Relaxed structures: F-43m BN(100) on Pbca PdS2(001)

10 cells of BN(100) on 2 of PdS2(001), with [02-1] along [110]; the film is strained by −2.6% and −4.0% in the plane and +1.5% along its normal. The learned potential PET-MAD placed the film on the substrate, for up to three pairs of terminations. DFT then relaxed up to 6 Å on each side of the interface, with the rest of the substrate held and the rest of the film rigid, and the same atoms of each slab alone.

The strained slab of F-43m BN(100) alone (80 B and 80 N atoms), relaxed in r2SCAN+rVV10:
160
Lattice="5.4799 5.5589 0 -5.4799 5.5589 0 0 0 26.88" pbc="T T F"
B -2.022 2.364 6.582
B 2.357 4.588 6.582
B -0.93 5.698 6.584
B -4.213 6.808 6.588
B 0.167 9.036 6.587
N 0.16 0.691 7.025
N -0.915 2.923 7.021
N 1.252 4.023 7.019
N -2.032 5.135 7.021
N 3.465 5.148 7.019
N 0.178 6.261 7.019
N -3.106 7.373 7.023
N 2.352 7.362 7.02
N -0.94 8.474 7.021
N 1.276 9.595 7.02
B -0.377 1.809 7.944
B 1.812 2.919 7.939
B -1.476 4.027 7.938
B -4.762 5.141 7.94
B 0.717 5.143 7.938
B -2.57 6.252 7.941
B 2.909 6.256 7.938
B -0.378 7.367 7.938
B 1.812 8.478 7.942
B -1.478 9.592 7.943
N 0.713 2.374 8.865
N -2.575 3.48 8.864
N 2.91 3.468 8.864
N -0.377 4.581 8.86
N -3.664 5.692 8.864
N 1.81 5.706 8.862
N -1.477 6.816 8.861
N 4.009 6.803 8.861
N 0.72 7.916 8.865
N -0.384 10.154 8.864
B -2.021 2.362 9.774
B 0.166 3.477 9.776
B -3.12 4.586 9.776
B 2.361 4.588 9.775
B -0.927 5.699 9.774
B 4.552 5.7 9.777
B -4.215 6.813 9.774
B 1.264 6.81 9.776
B -2.023 7.921 9.774
B 0.169 9.036 9.775
N 0.169 0.696 10.691
N -0.927 2.919 10.691
N 1.265 4.031 10.691
N -2.023 5.143 10.691
N 3.457 5.143 10.691
N 0.169 6.255 10.691
N -3.119 7.367 10.691
N 2.361 7.367 10.691
N -0.927 8.478 10.691
N 1.265 9.59 10.691
B -0.379 1.808 11.606
B 1.813 2.919 11.606
B -1.475 4.031 11.606
B -4.763 5.143 11.606
B 0.717 5.143 11.606
B -2.571 6.255 11.606
B 2.909 6.255 11.606
B -0.379 7.367 11.606
B 1.813 8.478 11.606
B -1.475 9.59 11.606
N 0.717 2.364 12.524
N -2.571 3.475 12.524
N 2.909 3.475 12.524
N -0.379 4.587 12.524
N -3.667 5.699 12.524
N 1.813 5.699 12.524
N -1.475 6.811 12.524
N 4.005 6.811 12.524
N 0.717 7.922 12.524
N -0.379 10.146 12.524
B -2.023 2.364 13.439
B 0.169 3.475 13.439
B -3.119 4.587 13.439
B 2.361 4.587 13.439
B -0.927 5.699 13.439
B 4.553 5.699 13.439
B -4.215 6.811 13.439
B 1.265 6.811 13.439
B -2.023 7.922 13.439
B 0.169 9.034 13.439
N 0.169 0.696 14.357
N -0.927 2.919 14.357
N 1.265 4.031 14.357
N -2.023 5.143 14.357
N 3.457 5.143 14.357
N 0.169 6.255 14.357
N -3.119 7.367 14.357
N 2.361 7.367 14.357
N -0.927 8.478 14.357
N 1.265 9.59 14.357
B -0.379 1.808 15.272
B 1.813 2.919 15.272
B -1.475 4.031 15.272
B -4.763 5.143 15.272
B 0.717 5.143 15.272
B -2.571 6.255 15.272
B 2.909 6.255 15.272
B -0.379 7.367 15.272
B 1.813 8.478 15.272
B -1.475 9.59 15.272
N 0.717 2.364 16.19
N -2.571 3.475 16.19
N 2.909 3.475 16.19
N -0.379 4.587 16.19
N -3.667 5.699 16.19
N 1.813 5.699 16.19
N -1.475 6.811 16.19
N 4.005 6.811 16.19
N 0.717 7.922 16.19
N -0.379 10.146 16.19
B -2.022 2.364 17.093
B 0.169 3.475 17.094
B -3.119 4.587 17.094
B 2.361 4.587 17.093
B -0.927 5.699 17.093
B 4.553 5.699 17.094
B -4.215 6.811 17.093
B 1.265 6.811 17.094
B -2.023 7.922 17.094
B 0.169 9.034 17.093
N 0.175 0.7 18.015
N -0.935 2.916 18.015
N 1.272 4.035 18.015
N -2.017 5.147 18.015
N 3.449 5.139 18.015
N 0.161 6.251 18.015
N -3.127 7.363 18.015
N 2.368 7.37 18.015
N -0.92 8.482 18.015
N 1.257 9.586 18.015
B -0.379 1.808 18.934
B 1.812 2.92 18.93
B -1.476 4.032 18.93
B -4.764 5.143 18.93
B 0.717 5.143 18.934
B -2.571 6.255 18.934
B 2.908 6.255 18.93
B -0.38 7.367 18.93
B 1.813 8.478 18.934
B -1.475 9.59 18.934
N 0.721 2.351 19.859
N -2.567 3.463 19.859
N 2.901 3.486 19.854
N -0.387 4.598 19.854
N -3.674 5.71 19.854
N 1.817 5.686 19.859
N -1.471 6.798 19.859
N 3.997 6.822 19.854
N 0.709 7.933 19.854
N -0.375 10.133 19.859
B 0.167 3.476 20.266
B -3.121 4.588 20.266
B 4.551 5.7 20.266
B 1.263 6.812 20.266
B -2.025 7.924 20.266

The interface (80 B, 80 N, 24 Pd and 48 S atoms), relaxed in r2SCAN+rVV10:
232
Lattice="5.4799 5.5589 0 -5.4799 5.5589 0 0 0 50.4" pbc="T T F"
S -0.57 4.926 6.6
S -2.167 7.708 6.6
S 3.313 7.708 6.6
S -0.57 10.484 6.6
Pd -0.007 2.764 7.249
Pd -2.731 5.544 7.245
Pd 2.749 5.544 7.245
Pd -0.007 8.323 7.249
S 0.579 0.596 7.832
S -3.316 3.379 7.831
S 2.164 3.379 7.831
S 0.579 6.155 7.832
S -0.576 3.392 10.342
S -2.163 6.173 10.342
S 3.317 6.173 10.342
S -0.576 8.951 10.342
Pd 0 0 10.949
Pd -2.74 2.779 10.949
Pd 2.74 2.779 10.949
Pd 0 5.559 10.949
S 0.574 2.168 11.566
S -3.314 4.947 11.566
S 2.166 4.947 11.566
S 0.574 7.727 11.566
S -0.574 4.947 14.103
S -2.166 7.726 14.103
S 3.314 7.727 14.103
S -0.574 10.506 14.103
Pd 0 2.779 14.72
Pd -2.74 5.559 14.72
Pd 2.74 5.559 14.72
Pd 0 8.338 14.72
S 0.574 0.612 15.337
S -3.314 3.391 15.337
S 2.166 3.391 15.337
S 0.574 6.171 15.337
S -0.574 3.391 17.875
S -2.166 6.171 17.875
S 3.314 6.171 17.875
S -0.574 8.95 17.875
Pd 0 0 18.492
Pd -2.74 2.779 18.492
Pd 2.74 2.779 18.492
Pd 0 5.559 18.492
S 0.574 2.168 19.108
S -3.314 4.947 19.108
S 2.166 4.947 19.108
S 0.574 7.727 19.108
S -0.574 4.947 21.646
S -2.166 7.726 21.646
S 3.314 7.727 21.646
S -0.574 10.506 21.646
Pd -0.004 2.782 22.277
Pd -2.735 5.561 22.277
Pd 2.744 5.561 22.273
Pd -0.004 8.341 22.276
S 0.576 0.613 22.881
S -3.315 3.392 22.884
S 2.165 3.393 22.883
S 0.577 6.172 22.881
S -0.555 3.377 25.337
S -2.15 6.154 25.339
S 3.36 6.173 25.352
S -0.541 8.961 25.351
Pd -2.728 2.774 25.942
Pd 0.035 5.552 25.892
Pd -2.721 8.328 25.906
Pd -5.427 5.563 25.965
S 2.177 4.926 26.528
S 0.612 2.171 26.58
S -3.267 4.936 26.619
S 0.598 7.708 26.564
N -1.069 2.815 29.201
N 3.319 5.043 29.206
N 0.038 6.143 29.203
N -3.258 7.267 29.206
N 1.107 9.471 29.211
B -0.633 1.937 30.148
B -1.503 3.694 30.148
B -2.824 6.381 30.148
B -0.398 7.025 30.148
B 1.785 2.583 30.156
B 3.751 4.162 30.152
B 0.469 5.266 30.155
B 2.884 5.916 30.157
B 1.558 8.597 30.153
B 0.686 10.362 30.152
N 0.576 2.259 31.022
N -2.713 3.37 31.019
N 2.769 3.371 31.013
N -0.517 4.479 31.01
N -3.807 5.591 31.009
N 1.675 5.588 31.026
N -1.611 6.706 31.015
N 3.867 6.707 31.014
N 0.58 7.81 31.017
N -0.519 10.04 31.024
B 1.113 1.139 31.937
B -2.174 2.253 31.94
B 0.041 3.376 31.941
B -3.245 4.487 31.938
B 2.209 4.472 31.943
B -1.078 5.586 31.936
B 4.426 5.6 31.941
B 1.137 6.707 31.943
B -2.154 7.82 31.938
B 0.019 8.921 31.939
N 0.032 0.59 32.856
N -1.065 2.813 32.852
N 1.124 3.924 32.859
N -2.161 5.038 32.855
N 3.318 5.036 32.852
N 0.027 6.147 32.852
N -3.261 7.258 32.851
N 2.222 7.26 32.856
N -1.068 8.37 32.853
N 1.127 9.484 32.851
B -0.518 1.701 33.767
B 1.674 2.813 33.767
B -1.614 3.924 33.767
B 3.866 3.924 33.767
B -4.902 5.036 33.767
B 0.578 5.036 33.767
B -2.71 6.148 33.767
B 2.77 6.148 33.767
B -0.518 7.26 33.767
B 1.674 8.371 33.767
N 0.578 2.257 34.685
N -2.71 3.369 34.685
N 2.77 3.369 34.685
N -0.518 4.48 34.685
N -3.806 5.592 34.685
N 1.674 5.592 34.685
N -1.614 6.704 34.685
N 3.866 6.704 34.685
N 0.578 7.816 34.685
N -0.518 10.039 34.685
B 1.126 1.145 35.6
B -2.162 2.257 35.6
B 0.03 3.369 35.6
B -3.258 4.48 35.6
B 2.222 4.48 35.6
B -1.066 5.592 35.6
B 4.414 5.592 35.6
B 1.126 6.704 35.6
B -2.162 7.816 35.6
B 0.03 8.927 35.6
N 0.03 0.589 36.518
N -1.066 2.813 36.518
N 1.126 3.924 36.518
N -2.162 5.036 36.518
N 3.318 5.036 36.518
N 0.03 6.148 36.518
N -3.258 7.26 36.518
N 2.222 7.26 36.518
N -1.066 8.371 36.518
N 1.126 9.483 36.518
B -0.518 1.701 37.433
B 1.674 2.813 37.433
B -1.614 3.924 37.433
B 3.866 3.924 37.433
B -4.902 5.036 37.433
B 0.578 5.036 37.433
B -2.71 6.148 37.433
B 2.77 6.148 37.433
B -0.518 7.26 37.433
B 1.674 8.371 37.433
N 0.578 2.257 38.351
N -2.71 3.369 38.351
N 2.77 3.369 38.351
N -0.518 4.48 38.351
N -3.806 5.592 38.351
N 1.674 5.592 38.351
N -1.614 6.704 38.351
N 3.866 6.704 38.351
N 0.578 7.816 38.351
N -0.518 10.039 38.351
B 1.126 1.145 39.266
B -2.162 2.257 39.266
B 0.03 3.369 39.266
B -3.258 4.48 39.266
B 2.222 4.48 39.266
B -1.066 5.592 39.266
B 4.414 5.592 39.266
B 1.126 6.704 39.266
B -2.162 7.816 39.266
B 0.03 8.927 39.266
N 0.03 0.588 40.187
N -1.067 2.811 40.181
N 1.126 3.923 40.187
N -2.162 5.035 40.187
N 3.317 5.035 40.181
N 0.029 6.146 40.181
N -3.259 7.258 40.181
N 2.221 7.258 40.187
N -1.066 8.37 40.187
N 1.125 9.482 40.181
B -0.525 1.714 41.082
B 1.681 2.798 41.082
B -1.607 3.909 41.082
B 3.859 3.937 41.082
B -4.895 5.021 41.082
B 0.571 5.049 41.082
B 2.777 6.133 41.082
B -2.717 6.161 41.082
B -0.511 7.245 41.082
B 1.667 8.384 41.082
N 0.577 2.255 42.024
N -2.711 3.367 42.024
N 2.769 3.367 42.017
N -0.519 4.479 42.017
N -3.807 5.59 42.017
N 1.673 5.59 42.024
N -1.614 6.702 42.024
N 3.865 6.702 42.017
N 0.577 7.814 42.017
N -0.519 10.037 42.024
B 0.896 1.027 42.87
B 0.254 3.482 42.869
B 1.992 4.363 42.87
B -3.034 4.594 42.869
B -1.296 5.475 42.87
B 4.638 5.706 42.869
B 1.35 6.817 42.869
B 3.089 7.698 42.87
B -1.938 7.929 42.869
B -0.2 8.81 42.87
N 0.026 0.59 43.843
N 1.122 3.925 43.843
N -2.166 5.037 43.843
N 2.218 7.26 43.843
N -1.07 8.372 43.843

The strained slab of F-43m BN(100) alone (80 B and 80 N atoms), relaxed in r2SCAN+rVV10:
160
Lattice="5.4799 5.5589 0 -5.4799 5.5589 0 0 0 28" pbc="T T F"
N -1.053 2.812 6.692
N 3.33 5.038 6.692
N 0.041 6.15 6.694
N -3.246 7.262 6.689
N 1.138 9.485 6.692
B -0.618 1.934 7.63
B 1.8 2.581 7.627
B -1.487 3.688 7.631
B 3.763 4.161 7.632
B 0.475 5.271 7.632
B 2.895 5.915 7.63
B -2.813 6.383 7.628
B -0.392 7.027 7.633
B 1.572 8.608 7.632
B 0.705 10.361 7.631
N 0.591 2.259 8.504
N -2.697 3.368 8.506
N 2.782 3.368 8.496
N -0.507 4.48 8.497
N -3.794 5.594 8.496
N 1.685 5.595 8.505
N -1.604 6.702 8.505
N 3.879 6.703 8.495
N 0.591 7.816 8.496
N -0.505 10.041 8.506
B 1.123 1.14 9.424
B -2.163 2.248 9.424
B 0.054 3.375 9.425
B -3.235 4.487 9.422
B 2.22 4.475 9.423
B -1.069 5.584 9.425
B 4.44 5.6 9.426
B 1.153 6.713 9.426
B -2.135 7.823 9.425
B 0.029 8.921 9.424
N 0.043 0.59 10.344
N -1.055 2.812 10.335
N 1.139 3.925 10.341
N -2.154 5.035 10.342
N 3.33 5.036 10.335
N 0.042 6.147 10.334
N -3.246 7.259 10.334
N 2.236 7.261 10.344
N -1.053 8.372 10.343
N 1.138 9.483 10.335
B -0.506 1.701 11.251
B 1.686 2.813 11.251
B -1.602 3.925 11.251
B -4.89 5.036 11.251
B 0.59 5.036 11.251
B -2.698 6.148 11.251
B 2.782 6.148 11.251
B -0.506 7.26 11.251
B 1.686 8.372 11.251
B -1.602 9.483 11.251
N 0.59 2.257 12.168
N -2.698 3.369 12.168
N 2.782 3.369 12.168
N -0.506 4.481 12.168
N -3.794 5.592 12.168
N 1.686 5.592 12.168
N -1.602 6.704 12.168
N 3.878 6.704 12.168
N 0.59 7.816 12.168
N -0.506 10.039 12.168
B -2.15 2.257 13.083
B 0.042 3.369 13.083
B -3.246 4.48 13.083
B 2.234 4.48 13.083
B -1.054 5.592 13.083
B 4.426 5.592 13.083
B -4.342 6.704 13.083
B 1.138 6.704 13.083
B -2.15 7.816 13.083
B 0.042 8.928 13.083
N 0.042 0.589 14.001
N -1.054 2.813 14.001
N 1.138 3.925 14.001
N -2.15 5.036 14.001
N 3.33 5.036 14.001
N 0.042 6.148 14.001
N -3.246 7.26 14.001
N 2.234 7.26 14.001
N -1.054 8.372 14.001
N 1.138 9.483 14.001
B -0.506 1.701 14.916
B 1.686 2.813 14.916
B -1.602 3.925 14.916
B -4.89 5.036 14.916
B 0.59 5.036 14.916
B -2.698 6.148 14.916
B 2.782 6.148 14.916
B -0.506 7.26 14.916
B 1.686 8.372 14.916
B -1.602 9.483 14.916
N 0.59 2.257 15.834
N -2.698 3.369 15.834
N 2.782 3.369 15.834
N -0.506 4.481 15.834
N -3.794 5.592 15.834
N 1.686 5.592 15.834
N -1.602 6.704 15.834
N 3.878 6.704 15.834
N 0.59 7.816 15.834
N -0.506 10.039 15.834
B -2.15 2.257 16.75
B 0.042 3.369 16.75
B -3.246 4.48 16.75
B 2.234 4.48 16.75
B -1.054 5.592 16.75
B 4.426 5.592 16.75
B -4.342 6.704 16.75
B 1.138 6.704 16.75
B -2.15 7.816 16.75
B 0.042 8.928 16.75
N 0.042 0.588 17.67
N -1.055 2.811 17.664
N 1.138 3.923 17.67
N -2.15 5.035 17.67
N 3.329 5.035 17.664
N 0.041 6.147 17.664
N -3.247 7.258 17.664
N 2.234 7.259 17.67
N -1.054 8.37 17.67
N 1.137 9.482 17.664
B -0.513 1.714 18.565
B 1.693 2.798 18.565
B -1.595 3.91 18.565
B 3.871 3.938 18.565
B -4.883 5.021 18.565
B 0.583 5.049 18.565
B 2.789 6.133 18.565
B -2.705 6.161 18.565
B -0.499 7.245 18.565
B 1.679 8.385 18.565
N 0.589 2.255 19.507
N -2.699 3.367 19.507
N 2.78 3.367 19.5
N -0.507 4.479 19.5
N -3.795 5.591 19.5
N 1.685 5.59 19.507
N -1.603 6.702 19.507
N 3.877 6.702 19.5
N 0.588 7.814 19.5
N -0.506 10.038 19.507
B 0.909 1.028 20.353
B 0.266 3.482 20.352
B 2.005 4.363 20.353
B -3.022 4.594 20.352
B -1.284 5.475 20.353
B 4.65 5.706 20.352
B 1.362 6.818 20.352
B 3.1 7.698 20.353
B -1.926 7.929 20.352
B -0.187 8.81 20.353
N 0.038 0.59 21.326
N 1.134 3.925 21.326
N -2.154 5.037 21.326
N 2.23 7.261 21.326
N -1.058 8.372 21.326
